Relaxed crystal structures

PbCd6O8 (Fm-3m), relaxed in HSE06:
{"group": "Fm-3m", "cell": {"a": 9.42}, "sites": [["Pb", "4a", 0, 0, 0], ["Cd", "24d", 0, 0.25, 0.25], ["O", "8c", 0.25, 0.25, 0.25], ["O", "24e", 0.2296, 0, 0]]}

Cs2Pb2O3 (I213), relaxed in HSE06:
{"group": "I2_13", "cell": {"a": 9.175}, "sites": [["Cs", "8a", 0.0058, 0.0058, 0.0058], ["Pb", "8a", 0.2355, 0.2355, 0.2355], ["O", "12b", 0.2535, 0, 0.25]]}

Cs2Pb2O3 (R-3m), relaxed in HSE06:
{"group": "R-3m", "cell": {"a": 6.48, "c": 16.012}, "sites": [["Cs", "3a", 0, 0, 0], ["Cs", "3b", 0, 0, 0.5], ["Pb", "6c", 0, 0, 0.2657], ["O", "9e", 0.5, 0, 0]]}

Cs2Pb2O3 (Pnna), relaxed in HSE06:
{"group": "Pnna", "cell": {"a": 9.176, "b": 9.163, "c": 9.216}, "sites": [["Cs", "8e", 0.2529, 0.2434, -0.0074], ["Pb", "8e", 0.0143, 0.0154, 0.7652], ["O", "4a", 0, 0, 0], ["O", "4c", 0.25, 0, 0.7473], ["O", "4d", 0.4959, 0.25, 0.25]]}

Cs16Pb4Hf3O12 (P-43n), relaxed in HSE06:
{"group": "P-43n", "cell": {"a": 12.929}, "sites": [["Cs", "8e", 0.3052, 0.3052, 0.3052], ["Cs", "24i", 0.3624, 0.1408, 0.0505], ["Hf", "6c", 0.25, 0.5, 0], ["Pb", "8e", 0.0827, 0.0827, 0.0827], ["O", "24i", 0.0655, 0.3386, 0.3943]]}

Rb2Pb2O3 (I213), relaxed in HSE06:
{"group": "I2_13", "cell": {"a": 8.83}, "sites": [["Rb", "8a", 0.0146, 0.0146, 0.0146], ["Pb", "8a", 0.2447, 0.2447, 0.2447], ["O", "12b", 0.2696, 0, 0.25]]}

Cs8TlPb6BiO12 (R3), relaxed in HSE06:
{"group": "R3", "cell": {"a": 13.056, "c": 15.944}, "sites": [["Bi", "3a", 0, 0, 0.2318], ["Tl", "3a", 0, 0, 0.7435], ["Pb", "9b", 0.1447, 0.8234, 0.0893], ["Pb", "9b", 0.1491, 0.8203, 0.5865], ["Cs", "3a", 0, 0, -0.0017], ["Cs", "3a", 0, 0, 0.5186], ["Cs", "9b", 0.8349, 0.6596, 0.1607], ["Cs", "9b", 0.8497, 0.6852, 0.6674], ["O", "9b", 0.0834, 0.9236, 0.1716], ["O", "9b", 0.09, 0.9122, 0.664], ["O", "9b", 0.9074, 0.578, 0.3331], ["O", "9b", 0.9223, 0.5878, 0.8318]]}

Cs8TlPb6BiO12 (P1), relaxed in HSE06:
{"group": "P1", "cell": {"a": 9.234, "b": 9.231, "c": 9.17, "alpha": 90.27, "beta": 90.01, "gamma": 90.08}, "sites": [["Bi", "1a", 0.2327, 0.2452, 0.2302], ["Tl", "1a", 0.2405, 0.752, 0.2592], ["Pb", "1a", 0.2669, 0.7637, 0.7433], ["Pb", "1a", 0.76, 0.7332, 0.2638], ["Pb", "1a", 0.734, 0.2656, 0.7643], ["Pb", "1a", 0.7361, 0.7353, 0.737], ["Pb", "1a", 0.7685, 0.2653, 0.2334], ["Pb", "1a", 0.2671, 0.233, 0.7649], ["Cs", "1a", 0.0103, -0.0048, 0.0101], ["Cs", "1a", 0.49, 0.9817, 0.5036], ["Cs", "1a", 0.9939, 0.5174, 0.4937], ["Cs", "1a", 0.5089, 0.5005, 0.9927], ["Cs", "1a", 0.5052, 0.513, 0.508], ["Cs", "1a", 0.9898, 0.5044, 0.0032], ["Cs", "1a", 0.4954, 0.001, 0.9958], ["Cs", "1a", 0.0137, 0.9797, 0.4894], ["O", "1a", 0.2586, 0.0297, 0.2496], ["O", "1a", 0.25, 0.0015, 0.7588], ["O", "1a", 0.2496, 0.2637, 0.0067], ["O", "1a", 0.7527, 0.245, 0.0002], ["O", "1a", 0.0106, 0.2566, 0.2505], ["O", "1a", 0.989, 0.7501, 0.2445], ["O", "1a", 0.7513, 0.5002, 0.7528], ["O", "1a", 0.7453, 0.4955, 0.2483], ["O", "1a", 0.7478, 0.75, 0.5017], ["O", "1a", 0.2494, 0.7451, 0.5126], ["O", "1a", 0.5032, 0.7507, 0.7574], ["O", "1a", 0.4989, 0.25, 0.7506]]}

Cs4TlPb2BiO6 (P21), relaxed in HSE06:
{"group": "P2_1", "cell": {"a": 9.185, "b": 9.212, "c": 9.329, "beta": 90.71}, "sites": [["Bi", "2a", 0.2292, 0.236, 0.9957], ["Tl", "2a", 0.7409, 0.7456, 0.4998], ["Pb", "2a", 0.2572, 0.7644, 0.4839], ["Pb", "2a", 0.7679, 0.2729, 0.9807], ["Cs", "2a", 0.0131, 0.0152, 0.7379], ["Cs", "2a", 0.5134, 0.5154, 0.2753], ["Cs", "2a", 0.4964, 0.9933, 0.2782], ["Cs", "2a", 0.9996, 0.495, 0.7391], ["O", "2a", 0.2472, 0.0126, 0.0085], ["O", "2a", 0.2403, -0.0041, 0.4989], ["O", "2a", 0.2468, 0.2607, 0.7826], ["O", "2a", 0.7616, 0.2503, 0.7552], ["O", "2a", 0.006, 0.2558, 0.0159], ["O", "2a", 0.4895, 0.7504, 0.5011]]}

Cs4TlPb2BiO6 (R3m), relaxed in HSE06:
{"group": "R3m", "cell": {"a": 6.515, "c": 32.023}, "sites": [["Cs", "3a", 0, 0, 0], ["Cs", "3a", 0, 0, 0.2526], ["Cs", "3a", 0, 0, 0.5047], ["Cs", "3a", 0, 0, 0.7515], ["Pb", "3a", 0, 0, 0.1355], ["Pb", "3a", 0, 0, 0.8691], ["Bi", "3a", 0, 0, 0.3711], ["Tl", "3a", 0, 0, 0.6335], ["O", "9b", 0.4918, 0.5082, 0.0072], ["O", "9b", 0.5006, 0.4994, 0.5025]]}

Cs8Pb7CdO12 (R3), relaxed in HSE06:
{"group": "R3", "cell": {"a": 13.018, "c": 15.941}, "sites": [["Cd", "3a", 0, 0, 0.1875], ["Pb", "3a", 0, 0, 0.7329], ["Pb", "9b", 0.1459, 0.8201, 0.0884], ["Pb", "9b", 0.1499, 0.8258, 0.5885], ["Cs", "3a", 0, 0, 0.9797], ["Cs", "3a", 0, 0, 0.5058], ["Cs", "9b", 0.8436, 0.6746, 0.1672], ["Cs", "9b", 0.8418, 0.671, 0.6642], ["O", "9b", 0.0986, 0.9135, 0.1775], ["O", "9b", 0.0852, 0.9184, 0.6657], ["O", "9b", 0.9072, 0.5697, 0.3352], ["O", "9b", 0.9132, 0.5859, 0.8314]]}
